Relaxed structures: amorphous Si37Ta34Hf29 oxide

A learned potential made each cell by melting and quenching, and DFT then relaxed it at 0 K.

A cell of the glass, with its volume free (Hf9O67Si12Ta10), relaxed in r2SCAN+rVV10:
98
Lattice="11.2798 0 0 0 11.2798 0 0 0 11.2798" pbc="T T T"
O 7.903 4.29 0.235
O 3.531 4.707 0.697
O 10.702 4.82 0.785
Ta 0.058 6.776 0.813
Si 9.955 0.707 0.98
Si 4.763 7.573 1.074
O 5.474 8.981 1.053
O 2.988 1.842 1.224
O 9.194 2.117 1.315
Hf 7.295 10.025 1.315
O 1.06 8.379 1.355
O 2.467 10.717 1.398
Ta 9.28 3.968 1.538
O 9.208 10.692 1.53
O 5.788 6.369 1.562
O 0.167 0.9 1.668
O 6.685 0.468 2.084
Ta 3.606 3.508 2.068
O 5.349 2.812 2.225
O 3.493 7.47 2.182
O 10.649 6.782 2.596
O 7.7 8.296 2.563
Ta 2.294 9.173 2.572
Ta 1.719 1.076 2.69
O 8.19 5.19 2.703
O 1.853 3.117 2.889
Ta 6.892 6.74 3.039
O 10.158 3.625 3.361
O 4.018 9.644 3.432
Ta 6.313 1.703 3.459
O 3.931 4.661 3.59
O 1.437 10.532 3.7
O 3.447 0.898 3.778
O 7.861 2.65 3.893
Hf 3.337 6.539 4.085
O 5.387 7.241 4.121
O 1.807 7.968 4.1
O 0.782 1.562 4.404
O 1.521 5.474 4.367
Si 4.324 10.918 4.364
O 5.849 0.144 4.507
Hf 11.253 6.901 4.498
Ta 8.605 4.354 4.573
Hf 0.619 3.647 4.701
O 7.214 5.763 4.795
O 5.366 2.753 4.912
O 9.94 8.334 5.036
O 10.186 5.29 5.088
O 2.49 3.266 5.589
Hf 1.34 0.067 5.687
Ta 4.16 3.877 5.747
O 4.158 5.851 5.834
O 3.805 10.56 5.881
O 10.78 10.824 5.947
Hf 6.016 6.887 6.333
O 8.188 3.977 6.384
O 5.777 8.812 6.395
O 0.015 3.385 6.592
O 0.389 7.27 6.619
Ta 10.702 9.015 6.605
O 1.395 9.612 7.013
Si 4.84 9.94 7.075
O 2.156 1.032 7.216
O 7.779 6.524 7.167
O 4.644 3.775 7.585
Si 8.294 5.083 7.604
O 5.688 11.05 7.827
O 9.88 5.266 7.915
O 3.807 9.113 8.034
Si 10.972 3.977 8.059
O 5.364 6.232 8.082
O 9.977 8.486 8.194
O 11.243 0.534 8.438
Si 2.248 9.227 8.376
O 8.553 0.741 8.553
Si 1.532 0.791 8.665
O 0.771 4.961 8.735
Hf 11.27 6.838 8.686
Si 4.759 4.919 8.767
O 7.701 4.39 8.893
O 10.265 2.848 8.991
Si 9.945 1.233 9.14
O 1.601 7.959 9.081
O 2.129 10.597 9.339
Hf 6.732 0.381 9.447
O 3.276 5.213 9.357
O 2.046 1.728 9.857
O 5.539 4.406 10.105
O 6.963 2.194 10.229
Si 7.039 3.775 10.229
O 4.887 0.393 10.459
O 10.402 7.181 10.574
O 10.16 0.759 10.675
O 7.373 10.312 10.694
Si 3.103 5.807 10.821
Hf 3.119 0.461 10.989
O 4.058 7.11 10.976
O 1.6 6.115 11.258

A cell of the glass, with its volume free (Hf9O70Si11Ta12), relaxed in r2SCAN+rVV10:
102
Lattice="11.1658 0 0 0 11.1658 0 0 0 11.1658" pbc="T T T"
Si 6.538 6.077 0.051
O 4.942 10.754 0.167
O 3.796 2.011 0.271
O 9.679 8.109 0.27
Si 3.546 0.434 0.543
O 11.036 0.919 0.543
Ta 4.688 3.681 0.629
O 0.886 3.616 0.692
O 3.254 4.889 0.706
O 6.391 4.644 0.763
Ta 6.722 0.07 1.125
O 0.815 6.044 1.109
O 6.635 7.307 1.11
O 1.175 8.721 1.061
O 8.494 0.649 1.42
Si 9.934 1.351 1.66
O 9.776 2.968 1.763
Hf 10.823 7.708 1.851
O 3.258 0.3 2.132
O 5.804 1.081 2.332
Ta 11.003 4.303 2.345
Hf 2.52 6.159 2.279
O 4.256 7.078 2.288
O 6.565 9.703 2.281
O 4.615 3.306 2.459
O 9.866 5.838 2.547
Ta 5.835 8.028 2.713
O 10.56 0.771 3.011
O 1.769 4.578 3.13
O 9.567 8.268 3.298
Hf 3.978 1.674 3.418
O 1.513 7.52 3.351
O 1.852 1.875 3.776
O 6.958 7.117 3.821
O 4.417 9.075 4.025
Si 0.6 0.842 4.052
O 10.905 3.686 4.089
O 1.227 10.523 4.168
Ta 8.905 6.814 4.357
Hf 2.246 8.983 4.569
O 3.608 3.402 4.802
O 10.62 6.471 5.045
Hf 1.52 3.684 5.083
O 8.354 5.051 5.134
O 4.372 0.643 5.194
O 11.093 1.362 5.428
O 6.146 3.645 5.621
O 4.556 5.766 5.588
O 1.803 5.583 5.703
Ta 5.098 9.938 5.69
O 6.974 10.166 5.662
Si 4.623 4.132 5.808
O 8.376 7.723 5.957
Si 0.68 6.677 6.062
O 1.075 8.259 6.082
O 3.146 9.792 6.194
O 5.433 8.147 6.322
O 2.07 2.24 6.541
O 9.69 10.035 6.549
Ta 7.531 4.488 6.716
Si 5.11 6.666 6.82
Hf 3.127 0.584 7.023
Ta 8.08 9.278 6.998
O 0.164 3.792 7.051
Ta 0.173 1.809 7.29
O 6.478 5.903 7.319
O 1.179 0.03 7.439
O 4.203 3.893 7.352
O 0.059 6.405 7.535
O 9.493 1.589 7.589
O 4.951 10.641 7.597
O 9.075 4.819 7.84
O 7.174 2.948 7.947
Hf 11.141 9.604 7.933
Si 10.659 4.972 8.01
O 4.031 6.727 8.022
O 7.549 10.946 8.18
O 3.779 1.601 8.59
O 9.39 8.515 8.579
O 6.879 8.598 8.603
Ta 7.955 1.526 8.841
Si 3.932 3.196 8.787
O 1.231 8.614 8.999
O 0.533 1.935 9.202
O 2.566 3.928 9.386
Hf 5.846 10.218 9.389
O 10.546 10.764 9.451
O 11.124 4.93 9.566
Si 4.047 7.082 9.589
O 4.209 8.705 9.843
O 5.073 3.577 9.855
Si 10.718 1.052 10.141
Ta 8.346 8.205 10.136
O 9.273 1.866 10.152
O 7.814 6.376 10.242
O 6.718 0.923 10.291
O 5.217 6.292 10.32
O 2.601 6.765 10.317
Ta 1.518 4.846 10.638
Hf 2.178 8.976 10.593
O 2.47 10.925 10.72
O 7.332 9.655 10.858

A cell of the glass, with its volume free (Hf9O67Si12Ta10), relaxed in r2SCAN+rVV10:
98
Lattice="11.1955 0 0 0 11.1955 0 0 0 11.1955" pbc="T T T"
O 7.187 1.68 0.245
Hf 4.976 6.274 0.156
O 0.724 7.538 0.16
O 8.562 4.156 0.365
O 5.875 4.501 0.441
O 0.466 4.875 0.36
O 8.387 10.557 0.477
O 4.418 1.453 0.608
O 9.357 6.493 0.644
O 10.194 1.881 0.768
O 3.207 5.595 1.03
O 6.349 7.002 1.293
Hf 10.513 8.127 1.519
Hf 7.739 5.659 1.602
O 0.365 9.881 1.728
Hf 8.633 2.487 1.76
O 3.13 9.951 1.759
O 5.972 10.467 2.029
O 8.726 8.699 2.236
Hf 4.274 0.346 2.298
Ta 7.795 10.312 2.284
Si 1.733 10.145 2.51
O 7.067 3.741 2.68
O 8.368 0.824 2.826
O 9.755 3.588 2.958
O 0.072 7.167 2.972
O 2.141 0.516 3.104
O 4.467 2.408 3.113
O 8.317 6.175 3.4
Ta 5.593 3.623 3.825
O 0.943 2.643 3.898
O 1.517 9.328 3.968
O 5.041 5.44 4.131
O 10.103 9.734 4.349
O 4.543 11.114 4.281
O 7.533 9.934 4.43
Si 1.652 1.346 4.463
Ta 10.643 3.68 4.596
O 5.33 8.173 4.557
O 0.507 5.146 4.823
Hf 0.575 7.118 4.855
Si 8.537 5.996 4.972
Si 0.388 9.933 4.999
Si 5.453 6.693 5.112
O 0.612 0.3 5.154
O 2.544 6.959 5.316
Hf 5.694 10.018 5.296
O 8.978 4.502 5.372
Si 8.873 10.081 5.374
O 6.128 2.93 5.452
O 8.957 0.489 5.608
O 7.044 6.363 5.626
O 9.733 6.958 5.591
O 2.659 1.685 5.698
O 10.664 2.506 6.11
O 0.401 8.867 6.205
O 4.822 6.557 6.622
O 6.38 0.504 6.712
Si 9.704 1.377 6.724
O 8.897 9.169 6.683
Ta 2.577 6.508 7.101
O 3.171 4.678 7.226
O 0.665 6.633 7.154
O 5.366 9.454 7.203
Si 2.606 1.334 7.295
Ta 6.698 2.403 7.265
O 8.515 2.262 7.424
Ta 9.984 7.645 7.583
O 1.793 11.15 7.572
O 10.432 0.349 7.692
O 4.076 0.975 7.818
O 6.564 4.234 7.828
Hf 6.463 6.18 7.835
O 8.258 7.008 7.96
O 2.036 2.59 8.185
O 3.028 7.996 8.151
Ta 5.43 10.902 8.392
Si 2.814 3.952 8.646
O 10.54 8.99 8.786
Ta 0.479 10.584 8.809
O 6.073 1.837 8.988
O 10.253 6.175 9.154
O 2.042 5.281 9.315
O 5.657 6.539 9.532
Si 3.148 8.784 9.583
O 4.324 9.885 9.59
O 6.91 10.726 9.578
O 10.432 3.295 9.734
O 4.002 3.619 9.659
O 9.057 1.042 9.758
O 1.769 9.576 9.802
O 0.41 0.783 10.064
Si 10.362 1.8 10.375
Si 7.83 0.411 10.577
Ta 10.062 5.018 10.582
O 3.35 7.554 10.642
Hf 5.415 2.72 10.775
Ta 1.856 6.113 11.085

A cell of the glass, with its volume free (Hf9O67Si12Ta10), relaxed in r2SCAN+rVV10:
98
Lattice="11.2867 0 0 0 11.2867 0 0 0 11.2867" pbc="T T T"
O 4.326 0.724 0.004
O 5.717 5.474 0.103
O 6.731 7.892 0.269
Ta 7.047 10.202 0.285
Si 2.932 0.64 0.806
O 1.517 6.657 1.115
Si 5.822 6.745 1.073
O 0.652 3.445 1.235
O 8.653 10.472 1.196
Si 2.277 3.49 1.325
O 0.2 10.375 1.261
O 4.355 7.261 1.436
O 5.874 2.269 1.479
O 5.671 10.139 1.467
O 9.372 1.781 1.696
O 2.723 1.98 1.693
O 2.924 10.722 1.918
Ta 10.223 3.517 1.993
O 8.724 4.742 2.219
Si 8.887 0.368 2.314
O 2.896 4.505 2.416
O 6.659 6.408 2.412
Hf 2.948 6.459 2.628
O 7.418 0.629 2.945
Hf 1.175 9.926 2.912
Si 6.235 1.733 2.961
Si 8.092 5.971 3.034
O 11.054 4.88 3.225
O 8.925 7.349 3.233
Hf 4.512 10.08 3.251
O 0.019 8.444 3.446
O 2.793 8.638 3.392
O 9.913 11.087 3.408
O 4.994 0.946 3.671
O 10.711 2.483 3.684
O 6.75 3.033 3.782
O 5.865 8.846 3.905
O 4.253 6.605 4.189
O 1.065 0.044 4.261
Si 10.063 7.904 4.282
O 1.678 6.304 4.361
Si 0.266 5.506 4.608
O 7.594 5.577 4.555
Ta 10.756 0.984 4.717
Hf 6.092 7.307 5.09
O 3.801 10.523 5.057
O 10.497 6.603 5.173
O 9.558 9.063 5.301
Ta 6.687 3.992 5.421
Hf 2.912 7.745 5.353
O 9.008 1.072 5.576
Hf 4.188 1.067 5.744
O 5.043 3.049 5.779
O 0.441 4.418 5.839
O 2.632 2.65 5.887
O 5.611 5.452 6.113
O 1.709 9.085 6.262
O 7.472 7.986 6.375
O 4.676 8.06 6.369
O 0.27 1.394 6.452
O 6.053 0.784 6.579
O 7.706 3.078 6.611
Hf 3.747 4.382 6.698
Si 8.725 8.935 6.703
O 2.933 6.247 6.785
Ta 7.838 0.994 7.028
Ta 1.025 3.057 6.99
O 8.295 10.43 7.222
O 3.247 0.433 7.413
Ta 2.331 10.117 7.692
O 9.755 8.289 7.796
O 2.368 3.779 8.094
Hf 4.314 7.117 8.165
O 4.686 4.975 8.356
O 11.056 3.062 8.552
O 3.366 8.868 8.598
O 8.393 1.727 8.739
O 0.874 10.489 8.734
O 6.073 7.218 9.025
Si 10.006 7.902 9.341
O 0.032 6.932 9.601
Ta 9.837 2.402 9.784
O 8.651 7.133 9.847
O 7.297 9.453 9.805
O 3.22 6.471 9.894
Si 7.199 7.832 9.941
O 5.466 2.847 10.203
O 10.257 9.217 10.244
Hf 4.433 4.526 10.258
O 10.476 0.815 10.433
Ta 1.624 7.17 10.647
Ta 0.331 10.54 10.69
O 1.684 8.962 10.808
O 1.834 0.452 10.944
O 6.861 0.669 10.931
O 9.678 3.565 11.213
O 2.814 3.911 11.153
Si 5.62 1.681 11.273

A cell of the glass, with its volume free (Hf9O70Si11Ta12), relaxed in r2SCAN+rVV10:
102
Lattice="11.0584 0 0 0 11.0584 0 0 0 11.0584" pbc="T T T"
O 10.999 3.091 0.116
Ta 3.657 7.708 0.082
Ta 2.965 1.576 0.342
Hf 4.681 4.425 0.416
Hf 1.176 4.698 0.407
O 10.555 8.361 0.361
O 3.06 5.97 0.455
Si 9.075 7.692 0.513
O 2.849 3.574 0.724
Hf 0.95 9.674 0.74
Hf 6.532 1.312 0.761
Ta 10.005 1.661 0.837
O 8.116 8.874 1.036
O 3.407 10.799 0.98
O 4.709 2.1 1.091
O 8.237 2.131 1.324
O 2.347 8.345 1.449
O 9.026 6.438 1.55
O 10.713 0.038 1.63
O 1.8 1.592 1.755
O 6.508 10.678 1.82
O 4.62 8.128 1.866
O 0.256 5.229 2.035
O 5.415 5.231 2.109
Si 7.396 9.42 2.356
Ta 3.585 9.695 2.552
Si 9.872 5.63 2.652
O 10.529 2.291 2.802
O 1.663 10.14 2.783
O 9.005 4.341 3.157
O 6.762 8.149 3.189
Hf 0.84 0.819 3.35
Ta 5.636 6.582 3.337
O 4.508 0.137 3.404
O 8.466 10.053 3.4
Si 9.479 2.964 3.86
O 10.054 6.609 3.916
O 8.366 1.764 4.096
O 4.001 6.553 4.279
O 1.515 7.289 4.25
O 3.47 9.057 4.376
O 2.032 1.784 4.588
O 5.687 2.298 4.625
O 6.396 5.484 4.599
Si 5.185 0.772 4.718
O 10.593 0.141 4.797
Ta 8.783 0.09 4.903
Si 2.949 7.629 4.873
Si 0.11 7.018 4.984
O 6.428 10.823 5.214
O 10.199 3.149 5.286
O 10.679 8.43 5.655
Si 2.964 1.937 5.846
Hf 5.809 3.949 5.823
O 4.073 0.748 5.926
O 3.686 3.392 6.107
O 0.32 5.917 6.134
O 5.757 8.344 6.136
O 8.265 9.333 6.101
O 7.635 3.785 6.394
Si 6.671 9.643 6.351
O 2.962 7.611 6.514
O 8.585 0.875 6.701
O 4.897 5.537 6.948
Hf 9.235 2.89 7.009
O 2.171 1.962 7.278
Ta 9.737 8.378 7.317
Ta 4.825 7.272 7.5
O 9.295 6.668 7.719
O 6.623 10.37 7.828
O 5.456 3.139 7.92
O 1.946 4.859 7.866
O 4.157 9.47 7.928
O 1.431 10.484 7.875
Ta 0.144 5.697 8.072
O 0.427 7.812 8.11
Ta 3.298 3.643 8.16
O 10.239 4.15 8.152
Hf 2.229 8.7 8.242
O 10.456 1.447 8.255
O 6.377 7.451 8.57
O 9.354 9.688 8.588
Ta 1.128 1.053 8.716
O 7.909 2.456 8.712
Hf 8.396 0.389 8.758
Si 6.66 3.461 9.029
O 3.623 7.234 9.041
O 7.143 5.012 9.061
Ta 5.142 10.404 9.261
O 2.273 2.549 9.57
O 4.078 4.512 9.551
O 3.979 0.705 9.696
Si 6.881 6.454 9.774
O 0.538 5.775 9.949
O 6.724 0.335 10.068
O 2.202 8.87 10.228
O 8.293 7.078 10.282
O 1.249 0.375 10.511
O 9.376 0.668 10.469
O 5.023 9.08 10.507
O 6.204 3.185 10.58
O 5.627 6.334 10.823

A cell of the glass, with its volume free (Hf10O69Si12Ta10), relaxed in r2SCAN+rVV10:
101
Lattice="11.4788 0 0 0 11.4788 0 0 0 11.4788" pbc="T T T"
O 3.974 0.756 0.028
O 0.165 4.191 0.093
Si 7.454 4.304 0.105
O 8.978 4.833 0.09
O 11.217 9.305 0.097
Hf 2.3 3.866 0.417
O 4.651 7.267 0.515
Si 1.205 9.667 0.518
O 9.281 11.155 0.643
O 6.659 0.471 0.727
Si 6.193 6.915 0.693
O 6.391 5.294 0.875
Ta 8.359 1.238 0.958
Si 1.077 6.897 0.987
O 2.008 8.285 0.96
O 7.221 3.073 1.142
O 1.615 2.117 1.252
O 4.073 3.736 1.339
O 1.969 5.645 1.392
O 1.235 10.993 1.453
Ta 4.904 0.356 1.551
O 4.601 9.993 1.551
O 6.861 7.577 2.007
O 0.01 7.192 2.209
Hf 5.644 3.847 2.499
O 3.399 0.688 2.808
O 8.645 1.312 2.763
O 5.529 1.806 2.787
Hf 1.438 0.481 3.266
O 4.847 5.746 3.31
O 7.301 5.142 3.602
O 11.072 0.979 3.709
Ta 6.8 7.005 3.809
Ta 0.714 6.906 3.934
O 1.384 9.994 4.002
Si 9.515 0.805 4.063
O 2.507 7.313 4.08
O 5.181 8.237 4.242
O 2.243 2.554 4.279
O 0.645 5.119 4.4
O 5.201 11.143 4.449
O 9.077 10.792 4.463
Hf 4.297 1.469 4.557
O 5.455 3.307 4.617
O 8.077 8.014 4.587
Ta 4.042 6.439 4.87
O 9.081 1.924 5.148
Si 5.075 9.669 5.123
O 2.399 0.358 5.246
O 11.379 7.768 5.306
O 3.059 4.952 5.412
Si 2.141 10.238 5.413
Ta 1.522 3.732 5.481
Hf 6.869 4.376 5.578
O 5.995 6.181 5.6
O 3.562 9.536 5.722
O 8.835 4.391 5.899
Hf 8.235 9.718 5.918
O 11.249 3.189 5.996
Si 9.637 3.04 6.189
O 6.271 9.552 6.179
O 4.167 1.813 6.638
O 3.859 7.125 6.735
O 1.198 9.841 6.746
O 9.414 8.6 7.048
O 8.37 11.346 7.059
Hf 11.26 8.245 7.255
O 10.927 0.558 7.432
O 2.066 3.406 7.351
O 6.452 3.981 7.456
O 9.201 2.423 7.635
Si 9.3 0.831 7.918
O 0.355 6.554 8.142
Ta 3.257 2.226 8.206
Ta 0.764 11.14 8.348
O 2.504 0.445 8.41
Ta 4.721 7.172 8.366
O 6.4 8.017 8.478
Si 5.854 4.055 8.926
O 11.303 9.544 8.859
O 4.767 2.877 9.144
O 5.038 5.472 9.078
O 9.2 0.452 9.459
O 10.48 4.269 9.462
O 3.614 8.06 9.488
Ta 0.494 5.492 9.708
Si 6.982 8.576 9.926
O 8.443 9.189 9.855
O 0.312 0.253 10.099
O 2.34 2.464 10.146
O 6.972 3.972 10.088
O 2.214 5.009 10.052
Hf 9.916 10.33 10.441
O 5.799 9.505 10.527
O 7.074 7.23 10.858
O 2.311 10.169 10.865
Si 10.167 3.822 11.026
O 0.299 6.806 11.033
Hf 1.969 0.857 11.255
Hf 4.061 9.026 11.337
O 9.582 2.369 11.413
